Relaxed crystal structures

GaSn2Bi (I-42d), relaxed in LDA:
{"group": "I-42d", "cell": {"a": 6.357, "c": 12.808}, "sites": [["Ga", "4a", 0, 0, 0], ["Sn", "8d", 0.2092, 0.25, 0.125], ["Bi", "4b", 0, 0, 0.5]]}

Tl3Sn2Bi4 (Cccm), relaxed in r2SCAN+rVV10:
{"group": "Cccm", "cell": {"a": 9.801, "b": 16.712, "c": 6.646}, "sites": [["Tl", "4a", 0, 0, 0.25], ["Tl", "8h", 0, 0.3326, 0.25], ["Sn", "8l", 0.1674, 0.169, 0], ["Bi", "8l", 0.161, 0.833, 0], ["Bi", "8l", 0.1688, 0.4969, 0]]}
